Relaxed surfaces of Sr7Pb3N2 (Pmna)

Miller indices refer to the conventional cell with roughly a = 10.5 Å, b = 18.3 Å, c = 7.5 Å. A slab's termination, or an adsorbate's site, needn't be the most stable one. Unless it was free, the lattice is the bulk crystal's, which may come from another functional.

A (010) slab (8 N, 12 Pb and 28 Sr atoms, net moment 1.5 μB), relaxed in r2SCAN with the first 24 atoms held:
48
Lattice="7.4832 0 0 0 10.4259 0 0 0 33.6779" pbc="T T F"
Sr 3.745 2.638 13.372
Sr 7.48 2.575 13.372
Sr 3.745 7.788 13.372
Sr 7.48 7.851 13.372
N 5.612 2.606 15.123
N 5.612 7.819 15.123
Pb 1.869 0 15.161
Pb 1.873 5.213 15.161
Sr 5.576 0 15.253
Sr 5.649 5.213 15.253
Sr 0 2.585 17.039
Sr 3.742 2.628 17.039
Sr 0 7.841 17.039
Sr 3.742 7.798 17.039
Sr 1.907 0 18.826
Sr 1.834 5.213 18.826
Pb 5.615 0 18.917
Pb 5.61 5.213 18.917
N 1.871 2.606 18.955
N 1.871 7.819 18.955
Sr 0.003 2.575 20.706
Sr 3.738 2.638 20.706
Sr 3.738 7.788 20.706
Sr 0.003 7.851 20.706
Pb 1.39 5.213 7.933
Pb 5.944 5.213 8.269
Pb 5.027 0 8.643
Sr 3.582 2.951 9.586
Sr 3.582 7.475 9.586
Sr 7.402 2.424 9.686
Sr 7.402 8.002 9.686
N 1.794 2.57 11.233
N 1.794 7.856 11.233
Pb 5.555 5.213 11.465
Sr 2.05 0 11.577
Pb 5.611 0 11.584
Sr 1.622 5.213 11.575
Sr 5.652 5.213 22.449
Sr 5.584 0 22.532
Pb 1.877 0 22.57
Pb 1.875 5.213 22.813
N 5.624 2.606 22.947
N 5.624 7.82 22.947
Sr 0.083 2.639 24.376
Sr 3.687 2.679 24.382
Sr 3.687 7.747 24.382
Sr 0.083 7.787 24.376
Pb 1.927 0 25.685

A (010) slab (8 N, 12 Pb and 28 Sr atoms, net moment 1.4 μB), relaxed in r2SCAN with the first 20 atoms held:
48
Lattice="7.4832 0 0 0 10.4259 0 0 0 32.0461" pbc="T T F"
Sr 3.745 2.638 13.372
Sr 7.48 2.575 13.372
Sr 3.745 7.788 13.372
Sr 7.48 7.851 13.372
N 5.612 2.606 15.123
N 5.612 7.819 15.123
Pb 1.869 0 15.161
Pb 1.873 5.213 15.161
Sr 5.576 0 15.253
Sr 5.649 5.213 15.253
Sr 0 2.585 17.039
Sr 3.742 2.628 17.039
Sr 0 7.841 17.039
Sr 3.742 7.798 17.039
Sr 1.907 0 18.826
Sr 1.834 5.213 18.826
Pb 5.615 0 18.917
Pb 5.61 5.213 18.917
N 1.871 2.606 18.955
N 1.871 7.819 18.955
Pb 2.277 0 7.981
Pb 1.464 5.213 7.981
Pb 5.14 0 8.477
Pb 6.085 5.213 8.477
Sr 0.087 2.275 9.64
Sr 3.654 2.938 9.64
Sr 3.654 7.488 9.64
Sr 0.087 8.151 9.64
N 1.871 2.606 11.321
N 1.871 7.819 11.321
Sr 2.118 0 11.583
Pb 5.62 0 11.563
Sr 1.623 5.213 11.583
Pb 5.605 5.213 11.563
Sr 0.039 2.589 20.655
Sr 3.702 2.624 20.655
Sr 0.039 7.837 20.655
Sr 3.702 7.802 20.655
Sr 5.599 0 22.422
Sr 5.626 5.213 22.422
Pb 1.873 0 22.866
N 5.612 2.606 22.897
Pb 1.869 5.213 22.866
N 5.612 7.819 22.897
Sr 0.035 2.602 24.3
Sr 3.707 2.611 24.3
Sr 0.035 7.824 24.3
Sr 3.707 7.815 24.3

A (110) slab (16 N, 24 Pb and 56 Sr atoms, net moment 1.5 μB), relaxed in r2SCAN:
96
Lattice="7.4832 0 0 0 21.0424 0 0 0 33.4751" pbc="T T F"
Sr 2.984 1.097 7.673
Pb 1.922 15.979 8.324
Sr 5.472 15.698 8.406
Sr 3.677 10.359 8.68
Sr 0.173 10.674 8.939
N 1.939 20.524 8.871
Pb 1.991 4.193 9.028
Sr 7.466 19.196 9.04
Sr 5.786 4.01 9.108
N 1.888 9.108 9.578
Sr 3.619 18.974 9.614
Pb 2.189 13.348 9.896
Sr 3.727 7.043 10.285
Sr 0.139 7.174 10.28
Pb 5.369 12.917 10.283
N 5.591 17.237 10.332
Pb 5.431 0.872 10.606
Sr 1.546 1 10.786
N 5.681 5.546 11.014
Sr 0.024 15.961 11.252
Sr 3.869 15.982 11.606
Pb 5.644 10.035 11.683
Sr 2.043 9.909 11.936
Sr 3.766 3.827 12.139
Sr 0.053 4.026 12.26
Sr 5.799 18.944 12.526
Pb 1.873 18.624 12.714
N 1.844 2.251 13.077
Sr 0.053 12.75 13.134
Sr 3.7 12.877 13.385
Pb 1.909 6.797 13.498
Sr 5.569 6.798 13.547
Sr 3.687 0.64 13.868
Sr 7.446 0.792 14.053
N 1.884 11.392 14.064
Pb 1.637 15.827 14.442
Pb 5.911 15.535 14.65
N 5.633 19.996 14.88
Sr 0.031 9.602 14.962
Sr 3.755 9.663 15.082
Sr 1.981 3.644 15.31
Pb 5.617 3.566 15.318
Sr 3.83 18.488 15.654
N 5.634 8.106 15.798
Sr 7.46 18.644 15.862
Pb 5.642 12.679 16.279
Sr 1.731 12.461 16.419
Sr 0.023 6.433 16.698
Sr 3.765 6.482 16.777
Sr 5.472 0.454 17.056
Pb 1.9 0.235 17.196
Sr 3.718 15.312 17.613
N 1.893 4.808 17.677
Sr 0.089 15.469 17.821
Pb 1.875 9.348 18.157
Sr 5.723 9.27 18.165
Sr 0.013 3.251 18.394
Sr 3.772 3.312 18.513
N 1.892 13.96 18.595
Pb 2.169 18.421 18.825
Pb 5.379 18.129 19.033
N 5.625 1.522 19.411
Sr 3.704 12.122 19.422
Sr 7.428 12.275 19.607
Sr 1.827 6.116 19.928
Pb 5.651 6.118 19.978
Sr 7.442 0.037 20.09
Sr 3.794 0.165 20.341
N 5.586 10.664 20.398
Pb 5.614 15.333 20.761
Sr 2.057 15.012 20.949
Sr 3.794 8.889 21.215
Sr 0.024 9.087 21.336
Sr 5.785 3.006 21.539
Pb 1.903 2.879 21.792
Sr 0.127 17.975 21.869
Sr 3.765 17.996 22.224
N 1.939 7.368 22.461
Sr 5.288 11.914 22.689
Pb 1.689 12.043 22.87
N 1.849 16.72 23.143
Sr 3.881 5.741 23.196
Sr 7.469 5.871 23.19
Pb 1.627 21.04 23.193
Pb 5.93 20.609 23.579
N 5.63 3.807 23.897
Sr 7.36 14.983 23.861
Pb 5.733 8.721 24.448
Sr 2.045 8.905 24.367
Sr 3.724 14.761 24.435
Sr 3.915 2.24 24.536
N 5.68 13.432 24.604
Sr 7.419 2.555 24.795
Sr 1.73 18.259 25.069
Pb 5.663 17.977 25.151
Sr 6.725 11.817 25.802

A (021) slab (16 N, 24 Pb and 56 Sr atoms, net moment 0.5 μB), relaxed in r2SCAN with the first 34 atoms held:
96
Lattice="10.4259 0 0 0 23.6236 0 0 0 26.9797" pbc="T T F"
Pb 5.213 5.885 11.727
Sr 2.495 8.46 11.79
Sr 7.931 8.46 11.79
Pb 0 5.576 12.104
Sr 2.718 3.255 12.364
Sr 7.708 3.255 12.364
Sr 0 0.734 12.532
Sr 5.213 0.608 12.685
N 2.606 0.834 12.742
N 7.819 0.834 12.742
Sr 2.575 21.718 12.921
Sr 7.851 21.718 12.921
Sr 5.213 19.103 13.146
Sr 0 19.056 13.202
N 2.606 19.18 13.256
N 7.819 19.18 13.256
Sr 2.628 16.512 13.49
Sr 7.798 16.512 13.49
N 2.606 13.845 13.723
N 7.819 13.845 13.723
Sr 5.213 13.922 13.834
Sr 0 13.968 13.777
Sr 2.575 11.307 14.059
Sr 7.851 11.307 14.059
N 2.606 8.567 14.238
N 7.819 8.567 14.238
Sr 5.213 8.793 14.295
Sr 0 8.667 14.448
Sr 2.718 6.146 14.616
Sr 7.708 6.146 14.616
Pb 0 3.825 14.875
Sr 2.495 0.941 15.19
Sr 7.931 0.941 15.19
Pb 5.213 3.516 15.253
Sr 7.815 20.99 7.913
Sr 0.254 18.78 8.015
Sr 4.956 18.769 8.041
N 7.828 18.649 8.097
N 2.602 18.224 8.237
Sr 7.827 16.111 8.32
Sr 2.598 15.859 8.449
N 7.816 13.202 8.619
Sr 5.233 13.35 8.584
Sr 10.407 13.328 8.6
N 2.61 13.144 8.651
Sr 2.621 10.726 8.795
Sr 7.807 10.761 8.81
Sr 2.552 5.563 9.228
Sr 7.871 5.571 9.226
Pb 5.215 8.199 9.482
Pb 10.423 8.167 9.468
Pb 5.212 3.323 9.868
Pb 10.424 3.291 9.949
Sr 2.644 0.459 10.042
Sr 7.78 0.62 10.131
Pb 5.291 21.592 10.285
Pb 10.351 21.603 10.274
Sr 7.839 18.818 10.638
Sr 2.588 18.992 10.584
Pb 5.233 16.197 10.767
Pb 10.406 16.187 10.774
Sr 2.625 13.543 11.178
Sr 7.803 13.62 11.152
Pb 5.222 10.884 11.289
Pb 10.42 10.902 11.283
Pb 0.006 22.122 15.697
Pb 5.204 22.14 15.691
Sr 2.623 19.404 15.828
Sr 7.801 19.481 15.802
Pb 0.02 16.837 16.206
Pb 5.193 16.828 16.213
Sr 2.587 14.207 16.342
Sr 7.838 14.032 16.395
Pb 0.075 11.421 16.705
Pb 5.135 11.432 16.695
Sr 2.646 8.781 16.849
Sr 7.782 8.942 16.937
Pb 0.002 6.11 17.031
Pb 5.214 6.078 17.112
Pb 0.003 1.234 17.511
Pb 5.211 1.202 17.498
Sr 2.555 3.83 17.754
Sr 7.874 3.838 17.751
Sr 2.619 22.263 18.169
Sr 7.805 22.299 18.185
N 7.816 19.88 18.329
Sr 0.019 19.696 18.38
Sr 5.193 19.675 18.396
N 2.61 19.822 18.36
Sr 7.828 17.165 18.53
N 7.824 14.801 18.743
Sr 2.599 16.913 18.66
Sr 5.47 14.255 18.939
N 2.598 14.375 18.883
Sr 10.172 14.244 18.965
Sr 2.611 12.035 19.066

A (100) slab (8 N, 12 Pb and 28 Sr atoms, net moment 1.1 μB), relaxed in r2SCAN with the first 24 atoms held:
48
Lattice="7.4832 0 0 0 18.2779 0 0 0 23.3311" pbc="T T F"
Sr 5.576 1.786 10.418
Pb 1.869 1.878 10.418
Sr 1.97 5.463 10.418
Pb 5.595 5.697 10.418
Pb 5.368 8.939 10.418
Pb 2.115 9.339 10.418
Pb 1.888 12.581 10.418
Sr 5.513 12.815 10.418
Pb 5.615 16.4 10.418
Sr 1.907 16.491 10.418
Sr 0.045 7.307 12.913
Sr 7.439 10.971 12.913
Sr 0 0 13.003
Sr 3.742 0 13.046
N 5.612 1.916 13.025
Sr 7.48 3.667 12.993
N 1.871 5.673 13.025
N 5.612 12.605 13.025
Sr 0.003 14.611 12.993
N 1.871 16.362 13.025
Sr 3.745 3.667 13.056
Sr 3.697 7.307 13.136
Sr 3.786 10.971 13.136
Sr 3.738 14.611 13.056
Sr 3.62 7.202 7.685
Sr 3.864 11.076 7.685
Sr 3.783 3.646 7.794
Sr 7.454 3.665 7.83
Sr 0.03 14.613 7.83
Sr 3.7 14.632 7.794
Sr 0 0 7.928
Sr 3.742 0 7.892
N 5.608 1.871 7.939
N 1.86 5.589 7.943
Sr 0.083 7.222 7.911
Sr 7.401 11.056 7.911
N 5.624 12.689 7.943
N 1.875 16.407 7.939
Pb 1.871 1.88 15.361
Pb 5.65 5.699 15.411
Pb 1.833 12.578 15.411
Pb 5.613 16.398 15.361
Sr 5.641 1.795 15.567
Sr 1.8 5.49 15.622
Sr 5.683 12.788 15.622
Sr 1.842 16.483 15.567
Pb 5.844 8.73 15.674
Pb 1.639 9.548 15.674

A (120) slab (16 N, 24 Pb and 56 Sr atoms, net moment 2.9 μB), relaxed in r2SCAN with the first 36 atoms held:
96
Lattice="7.4832 0 0 0 27.7287 0 0 0 29.1166" pbc="T T F"
Pb 5.595 19.436 11.992
Sr 1.97 19.281 12.168
Sr 0.045 22.373 12.426
N 1.871 8.537 12.563
Sr 3.697 22.541 12.573
Pb 1.627 25.757 12.69
Pb 5.856 25.493 12.991
Sr 3.786 0.98 13.107
N 5.612 14.983 13.118
Sr 7.439 1.148 13.254
Sr 5.513 4.239 13.512
Pb 1.888 4.085 13.688
N 1.871 21.38 13.728
Sr 0.003 7.36 13.859
Sr 3.738 7.407 13.9
Sr 1.834 10.583 14.184
Pb 5.61 10.522 14.253
Sr 3.742 13.704 14.544
Sr 0 13.737 14.572
Pb 1.869 16.919 14.864
Sr 5.576 16.858 14.933
Sr 7.48 20.034 15.217
Sr 3.745 20.081 15.258
N 5.612 6.061 15.388
Pb 5.629 23.356 15.429
Sr 1.772 23.201 15.605
Sr 3.697 26.293 15.862
N 1.871 12.458 15.999
Sr 0.045 26.461 16.01
Pb 2.115 1.948 16.126
Pb 5.368 1.684 16.427
Sr 7.439 4.9 16.543
N 5.612 18.903 16.554
Sr 3.786 5.068 16.69
Sr 5.711 8.16 16.948
Pb 1.854 8.005 17.124
Sr 0.832 5.83 7.754
Pb 1.775 9.242 8.032
Sr 5.402 8.816 8.23
Sr 7.326 12.108 8.402
Sr 3.755 12.191 8.464
Pb 5.562 15.412 8.663
Sr 1.707 15.494 8.767
Sr 3.745 18.497 8.991
Sr 0.023 18.818 9.13
N 1.793 4.658 9.422
Pb 2.107 21.692 9.413
N 5.538 10.922 9.513
Pb 5.236 21.532 9.581
Sr 7.423 24.62 9.684
Sr 3.528 24.844 9.728
Sr 3.737 3.485 10.135
N 1.829 17.467 10.132
Pb 1.791 0.082 10.165
Sr 5.687 0.143 10.24
Sr 0.107 3.464 10.612
Pb 5.735 6.486 10.753
Sr 2.113 6.686 10.78
N 5.517 25.468 10.758
Sr 7.471 9.697 11.152
Sr 3.724 9.873 11.243
Pb 1.83 12.956 11.309
Sr 5.663 13.004 11.513
Sr 3.737 16.083 11.783
Sr 7.417 16.198 11.806
N 5.614 2.038 11.866
Sr 3.676 11.243 17.311
Sr 7.479 11.358 17.334
N 1.873 25.403 17.25
Sr 1.922 14.437 17.603
Pb 5.572 14.485 17.808
Sr 7.465 17.567 17.874
Sr 3.729 17.743 17.965
Sr 5.855 20.754 18.336
N 1.775 1.973 18.359
Pb 1.994 20.955 18.363
Sr 3.848 23.977 18.505
Sr 1.946 27.298 18.876
N 5.571 9.974 18.984
Sr 7.478 23.956 18.981
Pb 5.533 27.359 18.951
Sr 7.27 2.597 19.388
Sr 3.681 2.821 19.433
Pb 1.495 5.908 19.535
N 1.796 16.519 19.604
Pb 5.849 5.749 19.703
N 5.535 22.783 19.695
Sr 3.765 8.623 19.986
Sr 0.004 8.944 20.126
Sr 5.448 11.947 20.35
Pb 1.82 12.029 20.454
Sr 0.013 15.25 20.653
Sr 3.585 15.333 20.715
Sr 1.66 18.625 20.886
Pb 5.517 18.199 21.084
Sr 4.574 21.61 21.363

A (001) slab (16 N, 24 Pb and 56 Sr atoms, net moment 4.2 μB), relaxed in r2SCAN with the first 38 atoms held:
96
Lattice="10.4259 0 0 0 18.2779 0 0 0 30.3664" pbc="T T F"
Pb 0 9.339 13.068
Sr 0 5.463 13.213
Pb 0 1.878 13.315
Pb 5.213 1.878 13.31
N 2.606 5.673 13.312
N 7.819 5.673 13.312
Pb 0 12.581 13.295
Pb 5.213 12.581 13.329
N 2.606 16.362 13.312
N 7.819 16.362 13.312
Sr 0 16.491 13.276
Sr 5.213 16.491 13.349
Sr 5.213 5.463 13.411
Pb 5.213 9.339 13.556
Sr 2.495 7.307 15.139
Sr 7.931 7.307 15.139
Sr 2.585 0 15.183
Sr 7.841 0 15.183
Sr 2.575 3.667 15.187
Sr 7.851 3.667 15.187
Sr 2.495 10.971 15.228
Sr 7.931 10.971 15.228
Sr 2.575 14.611 15.18
Sr 7.851 14.611 15.18
Pb 5.213 8.939 16.81
Sr 5.213 1.786 17.017
Pb 5.213 5.697 17.037
Sr 5.213 12.815 16.955
Sr 0 1.786 17.091
N 2.606 1.916 17.054
N 7.819 1.916 17.054
Pb 0 5.697 17.071
N 2.606 12.605 17.054
N 7.819 12.605 17.054
Pb 0 16.4 17.052
Pb 5.213 16.4 17.056
Sr 0 12.815 17.153
Pb 0 8.939 17.298
Sr 7.814 4.17 8.006
Sr 2.606 4.297 8.084
Sr 7.826 18.198 8.066
Sr 2.651 10.506 8.159
Sr 7.778 10.468 8.16
N 7.817 2.066 9.212
Sr 5.232 12.964 9.401
Sr 5.045 1.893 9.541
N 2.605 2.432 9.53
Sr 0.159 1.917 9.593
Pb 10.39 5.708 9.648
N 7.802 12.337 9.601
N 2.626 12.372 9.607
Sr 10.411 12.855 9.553
Pb 5.244 5.676 9.689
Pb -0.001 8.939 9.814
Pb 5.288 16.59 9.754
Pb 10.358 16.587 9.752
Pb 5.214 8.907 9.871
Sr 2.622 14.634 11.317
Sr 2.632 7.263 11.397
Sr 7.794 7.276 11.408
Sr 7.806 14.623 11.351
Sr 2.623 18.263 11.448
Sr 7.781 3.659 11.533
Sr 7.801 0.037 11.627
Sr 2.647 3.666 11.641
Sr 2.704 11.005 11.583
Sr 7.721 10.997 11.59
Sr 7.779 14.612 18.725
Sr 2.625 18.241 18.74
Sr 2.705 7.28 18.777
Sr 7.722 7.273 18.783
Sr 2.645 14.619 18.834
Sr 7.803 0.015 18.918
Sr 7.804 3.644 19.049
Sr 2.62 3.655 19.016
Sr 2.632 11.002 18.958
Sr 7.794 11.014 18.969
Pb 5.212 9.37 20.496
Pb 0.068 1.691 20.614
Pb 5.138 1.688 20.612
Pb 0.001 9.339 20.553
Pb 0.036 12.57 20.718
Pb 5.182 12.601 20.677
Sr 0.015 5.423 20.813
N 2.624 5.941 20.766
N 7.8 5.906 20.759
N 7.821 15.846 20.837
Sr 5.381 16.385 20.825
Sr 10.267 16.361 20.774
Sr 5.194 5.314 20.965
N 2.609 16.211 21.154
Sr 2.648 7.81 22.206
Sr 7.775 7.772 22.207
Sr 2.599 0.08 22.301
Sr 7.82 13.981 22.282
Sr 2.612 14.108 22.361

A (011) slab (16 N, 24 Pb and 56 Sr atoms, net moment 4.6 μB), relaxed in r2SCAN:
96
Lattice="10.4259 0 0 0 19.7504 0 0 0 29.2505" pbc="T T F"
Sr 7.82 18.173 8.041
Pb 5.338 4.791 8.269
Pb 10.302 4.771 8.283
Sr 2.596 9.543 8.603
Sr 7.831 9.538 8.602
Sr 0.256 16.051 8.684
Sr 4.959 16.055 8.7
N 7.821 15.976 8.845
Sr 7.819 2.158 9.149
N 2.608 15.642 9.074
Sr 2.601 1.811 9.153
Pb 0.004 7.525 9.74
Pb 5.21 7.529 9.722
Sr 7.829 13.602 9.686
Sr 2.6 13.466 10.003
Pb 5.292 19.417 10.093
Pb 10.345 19.412 10.094
Sr 2.605 5.335 10.365
Sr 7.821 5.451 10.569
N 2.608 10.796 10.626
N 7.819 10.856 10.597
Sr 5.229 11.003 10.925
Sr 10.411 11.008 10.925
Sr 2.6 17.09 11.041
Sr 7.824 16.775 11.247
N 2.608 3.056 11.417
Sr 0.005 2.901 11.5
Sr 5.207 2.901 11.506
N 7.817 3.117 11.464
Sr 2.607 8.707 12.007
Sr 7.821 8.777 12.046
Pb 5.23 14.398 12.132
Pb 10.409 14.403 12.14
Sr 7.821 0.506 12.491
Sr 2.605 0.554 12.619
Pb 5.218 6.547 12.905
Pb 10.422 6.546 12.895
Sr 7.818 12.22 13.244
Sr 2.608 12.06 13.335
Sr 0.002 17.831 13.544
Sr 5.21 17.829 13.535
N 2.607 17.977 13.64
N 7.818 17.971 13.645
Sr 7.824 3.932 13.834
Sr 2.601 3.986 13.784
Pb 0 9.522 14.296
Pb 5.214 9.519 14.294
Sr 2.606 15.471 14.485
Sr 7.82 15.524 14.765
Pb 0 1.723 14.955
Pb 5.212 1.726 14.957
Sr 2.602 7.313 15.417
Sr 7.825 7.259 15.467
N 2.608 13.024 15.605
N 7.819 13.018 15.61
Sr 5.216 13.166 15.715
Sr 10.424 13.164 15.707
Sr 7.818 18.935 15.916
Sr 2.608 18.775 16.007
Pb 5.208 4.697 16.346
Pb 0.004 4.698 16.356
Sr 7.821 10.691 16.631
Sr 2.605 10.738 16.759
Pb 0.017 16.592 17.11
Pb 5.196 16.597 17.118
Sr 2.605 2.467 17.205
Sr 7.819 2.537 17.243
Sr 5.219 8.343 17.745
N 2.609 8.127 17.787
N 7.818 8.188 17.833
Sr 10.421 8.343 17.751
Sr 2.602 14.22 18.003
Sr 7.826 13.905 18.21
Sr 0.015 0.236 18.325
Sr 5.197 0.241 18.326
N 7.818 0.449 18.624
N 2.607 0.389 18.653
Sr 2.605 5.793 18.682
Sr 7.821 5.909 18.886
Pb 0.081 11.583 19.156
Pb 5.134 11.578 19.157
Sr 7.826 17.529 19.247
Pb 5.216 3.715 19.529
Pb 10.422 3.72 19.511
Sr 2.597 17.393 19.564
Sr 2.606 9.087 20.102
Sr 7.825 9.433 20.098
N 7.818 15.353 20.176
N 2.605 15.019 20.406
Sr 2.595 1.707 20.648
Sr 7.83 1.701 20.648
Sr 5.467 14.94 20.551
Sr 10.17 14.944 20.566
Pb 0.124 6.473 20.968
Pb 5.088 6.453 20.982
Sr 2.606 12.822 21.21

A (130) slab (16 N, 24 Pb and 56 Sr atoms, net moment 1.1 μB), relaxed in r2SCAN with the first 36 atoms held:
96
Lattice="7.4832 0 0 0 36.2268 0 0 0 25.5749" pbc="T T F"
Sr 7.48 31.078 10.921
Sr 3.745 31.132 10.953
N 5.612 12.89 11.11
Sr 5.576 27.906 11.245
Pb 1.869 27.952 11.166
Sr 3.742 24.736 11.462
Sr 0 24.773 11.483
Sr 1.834 21.603 11.7
N 1.871 0.392 11.834
Pb 5.61 21.556 11.779
Sr 0.003 18.377 11.992
Sr 3.738 18.431 12.024
Sr 5.513 15.247 12.244
Pb 1.888 15.129 12.446
N 5.612 30.222 12.448
Sr 3.786 11.97 12.464
Pb 1.627 8.992 12.615
Sr 7.439 12.163 12.577
Sr 0.045 5.62 12.998
Pb 5.856 8.79 12.96
Pb 5.595 2.654 13.129
Sr 3.697 5.813 13.11
N 1.871 23.788 13.127
Sr 1.97 2.536 13.331
Sr 3.745 35.579 13.551
Sr 7.48 35.633 13.583
N 5.612 17.391 13.74
Pb 1.873 32.453 13.796
Sr 5.649 32.407 13.875
Sr 0 29.237 14.092
Sr 3.742 29.274 14.113
Sr 1.907 26.104 14.33
Pb 5.615 26.057 14.409
N 1.871 4.892 14.465
Sr 3.738 22.878 14.622
Sr 0.003 22.931 14.654
Sr 7.449 32.773 7.643
Sr 3.867 33.068 7.889
Pb 5.609 29.827 8.01
Sr 2.006 29.908 8.104
Pb 6.08 35.786 8.151
Sr 3.784 26.554 8.371
Sr 7.438 26.669 8.401
Pb 1.896 23.42 8.557
Sr 5.702 23.453 8.672
Sr 0.158 20.099 8.884
Sr 3.779 20.232 8.986
N 1.89 32.169 8.998
Sr 2.156 16.974 9.099
Pb 5.811 17.066 9.091
Sr 4.086 13.703 9.258
Sr 7.068 6.743 9.446
Sr 0.192 13.944 9.61
N 5.629 25.658 9.654
Pb 1.876 10.632 9.774
Sr 3.385 7.594 10.002
Sr 5.895 10.383 10.001
Sr 3.589 1.12 10.209
Pb 1.954 4.464 10.178
N 2.325 14.863 10.231
Pb 4.952 4.178 10.345
N 1.97 19.255 10.268
Sr 7.462 1.604 10.522
Sr 1.647 34.298 10.713
N 5.603 8.039 10.769
Pb 5.547 34.274 10.775
N 1.88 9.744 14.805
Pb 1.936 19.736 14.8
Sr 5.836 19.711 14.862
Sr 0.021 16.179 15.053
Pb 2.531 13.605 15.23
N 5.159 2.92 15.344
N 5.513 34.755 15.307
Pb 5.53 13.319 15.397
Sr 3.895 16.663 15.366
Sr 1.588 7.4 15.574
Sr 4.099 10.189 15.573
Pb 5.607 7.151 15.801
N 1.854 28.352 15.921
Sr 7.291 3.839 15.965
Sr 0.415 11.04 16.129
Sr 3.397 4.079 16.317
Pb 1.672 0.717 16.483
Sr 5.328 0.809 16.476
N 5.594 21.84 16.577
Sr 3.704 33.778 16.589
Sr 7.325 33.91 16.691
Sr 1.781 30.557 16.903
Pb 5.587 30.589 17.018
Sr 0.045 27.34 17.174
Sr 3.699 27.456 17.204
Pb 1.403 18.224 17.424
Sr 5.478 24.101 17.471
Pb 1.874 24.183 17.565
Sr 3.617 20.942 17.686
Sr 0.034 21.237 17.932
